Relaxed surfaces of Cu13Ge2 (P-1)

Miller indices refer to the conventional cell with roughly a = 4.5 Å, b = 6.4 Å, c = 6.9 Å, alpha = 70.9°, beta = 83.2°, gamma = 88.1°. A slab's termination, or an adsorbate's site, needn't be the most stable one. Unless it was free, the lattice is the bulk crystal's, which may come from another functional.

A (001) slab with F added as an adsorbate (Cu52FGe8), relaxed in r2SCAN with the first 30 atoms held:
61
Lattice="-4.3309 6.2971 0 -4.5378 -6.2971 0 0 0 25.7136" pbc="T T F"
Ge -3.75 -4.152 5.899
Ge -3.646 2.145 5.899
Cu -5.164 -2.048 5.986
Cu -6.672 0.04 5.977
Cu -2.238 0.04 5.977
Cu -5.06 4.249 5.986
Cu -4.549 -6.246 7.094
Cu -5.969 -4.151 7.091
Cu -7.393 -2.046 7.125
Cu -2.958 -2.046 7.125
Cu -4.445 0.051 7.094
Cu -5.866 2.147 7.091
Cu -3.751 -4.135 8.412
Cu -5.198 -2.031 8.421
Cu -6.653 0.04 8.412
Cu -2.219 0.04 8.412
Cu -3.648 2.162 8.412
Cu -5.094 4.266 8.421
Cu -4.556 -6.266 9.629
Cu -5.987 -4.13 9.63
Cu -4.453 0.032 9.629
Cu -5.883 2.167 9.63
Cu -7.396 -2.019 9.688
Cu -2.962 -2.019 9.688
Ge -3.821 -4.189 10.905
Cu -6.635 0.101 10.943
Cu -2.201 0.101 10.943
Ge -3.718 2.108 10.905
Cu -5.166 -1.996 10.956
Cu -5.063 4.301 10.956
Cu -4.552 -6.155 12.289
Cu -6.02 -4.053 12.276
Ge -7.37 -1.867 12.282
Ge -2.937 -1.864 12.294
Cu -4.448 0.143 12.267
Cu -5.928 2.239 12.255
Cu -3.804 -4.048 13.531
Cu -3.691 2.257 13.517
Cu -5.205 -1.928 13.574
Cu -6.637 0.211 13.577
Cu -2.189 0.22 13.587
Cu -5.104 4.372 13.573
Cu -7.441 -1.922 14.759
Cu -3.007 -1.921 14.776
Cu -4.443 0.198 14.797
Cu -5.88 2.276 14.789
Cu -4.538 -6.097 14.864
Cu -5.994 -4.023 14.856
Cu -3.784 -4.007 16.061
Cu -5.231 -1.924 16.107
Cu -6.658 0.187 16.106
Cu -2.219 0.19 16.091
Cu -3.679 2.293 16.076
Cu -5.113 4.41 16.107
Cu -4.428 0.198 17.218
Cu -5.911 2.296 17.211
Ge -7.44 -1.905 17.266
Ge -3.008 -1.904 17.277
Cu -4.475 -6.143 17.388
Cu -6.074 -3.964 17.377
F -5.271 -5.044 18.757

A (001) slab with F added as an adsorbate (Cu52FGe8), relaxed in r2SCAN with the first 30 atoms held:
61
Lattice="-4.3309 6.2971 0 -4.5378 -6.2971 0 0 0 25.7136" pbc="T T F"
Ge -3.75 -4.152 5.899
Ge -3.646 2.145 5.899
Cu -5.164 -2.048 5.986
Cu -6.672 0.04 5.977
Cu -2.238 0.04 5.977
Cu -5.06 4.249 5.986
Cu -4.549 -6.246 7.094
Cu -5.969 -4.151 7.091
Cu -7.393 -2.046 7.125
Cu -2.958 -2.046 7.125
Cu -4.445 0.051 7.094
Cu -5.866 2.147 7.091
Cu -3.751 -4.135 8.412
Cu -5.198 -2.031 8.421
Cu -6.653 0.04 8.412
Cu -2.219 0.04 8.412
Cu -3.648 2.162 8.412
Cu -5.094 4.266 8.421
Cu -4.556 -6.266 9.629
Cu -5.987 -4.13 9.63
Cu -4.453 0.032 9.629
Cu -5.883 2.167 9.63
Cu -7.396 -2.019 9.688
Cu -2.962 -2.019 9.688
Ge -3.821 -4.189 10.905
Cu -6.635 0.101 10.943
Cu -2.201 0.101 10.943
Ge -3.718 2.108 10.905
Cu -5.166 -1.996 10.956
Cu -5.063 4.301 10.956
Cu -4.56 -6.157 12.262
Cu -6.031 -4.062 12.255
Ge -7.368 -1.869 12.292
Ge -2.945 -1.864 12.279
Cu -4.456 0.144 12.251
Cu -5.92 2.239 12.268
Cu -3.804 -4.031 13.501
Cu -3.7 2.269 13.513
Cu -5.209 -1.917 13.594
Cu -6.643 0.216 13.568
Cu -2.21 0.204 13.594
Cu -5.11 4.373 13.566
Cu -4.544 -6.068 14.788
Cu -6.015 -4.006 14.791
Cu -7.463 -1.898 14.785
Cu -3.013 -1.936 14.774
Cu -4.443 0.213 14.779
Cu -5.899 2.27 14.819
Cu -3.816 -3.963 16.062
Cu -5.271 -1.888 16.137
Cu -6.667 0.214 16.108
Cu -2.212 0.252 16.123
Cu -3.723 2.327 16.073
Cu -5.176 4.425 16.094
Cu -4.538 -6.056 17.222
Cu -6.052 -3.966 17.235
Cu -4.456 0.271 17.239
Ge -7.504 -1.876 17.292
Ge -3.093 -1.739 17.267
Cu -5.923 2.272 17.271
F -2.482 -2.743 18.723

A (001) slab with F added as an adsorbate (Cu52FGe8), relaxed in r2SCAN with the first 30 atoms held:
61
Lattice="-4.3309 6.2971 0 -4.5378 -6.2971 0 0 0 25.7136" pbc="T T F"
Ge -3.75 -4.152 5.899
Ge -3.646 2.145 5.899
Cu -5.164 -2.048 5.986
Cu -6.672 0.04 5.977
Cu -2.238 0.04 5.977
Cu -5.06 4.249 5.986
Cu -4.549 -6.246 7.094
Cu -5.969 -4.151 7.091
Cu -7.393 -2.046 7.125
Cu -2.958 -2.046 7.125
Cu -4.445 0.051 7.094
Cu -5.866 2.147 7.091
Cu -3.751 -4.135 8.412
Cu -5.198 -2.031 8.421
Cu -6.653 0.04 8.412
Cu -2.219 0.04 8.412
Cu -3.648 2.162 8.412
Cu -5.094 4.266 8.421
Cu -4.556 -6.266 9.629
Cu -5.987 -4.13 9.63
Cu -4.453 0.032 9.629
Cu -5.883 2.167 9.63
Cu -7.396 -2.019 9.688
Cu -2.962 -2.019 9.688
Ge -3.821 -4.189 10.905
Cu -6.635 0.101 10.943
Cu -2.201 0.101 10.943
Ge -3.718 2.108 10.905
Cu -5.166 -1.996 10.956
Cu -5.063 4.301 10.956
Cu -5.922 2.239 12.249
Cu -4.56 -6.157 12.263
Cu -6.028 -4.06 12.255
Ge -7.372 -1.869 12.296
Ge -2.941 -1.866 12.262
Cu -4.456 0.141 12.251
Cu -3.801 -4.036 13.521
Cu -3.694 2.265 13.514
Cu -5.212 -1.925 13.592
Cu -6.646 0.21 13.567
Cu -2.211 0.205 13.59
Cu -5.112 4.374 13.581
Cu -4.551 -6.089 14.802
Cu -5.999 -4.02 14.802
Cu -7.454 -1.914 14.79
Cu -3.011 -1.93 14.75
Cu -4.446 0.205 14.774
Cu -5.894 2.267 14.775
Cu -3.798 -3.988 16.095
Cu -5.237 -1.904 16.142
Cu -6.668 0.182 16.103
Cu -2.219 0.197 16.131
Cu -3.693 2.301 16.072
Cu -5.152 4.395 16.127
Cu -4.53 -6.086 17.237
Cu -6.036 -4.005 17.242
Cu -4.441 0.23 17.2
Cu -5.909 2.258 17.182
Ge -7.468 -1.907 17.3
Ge -3.039 -1.863 17.305
F -2.881 -2.162 19.053
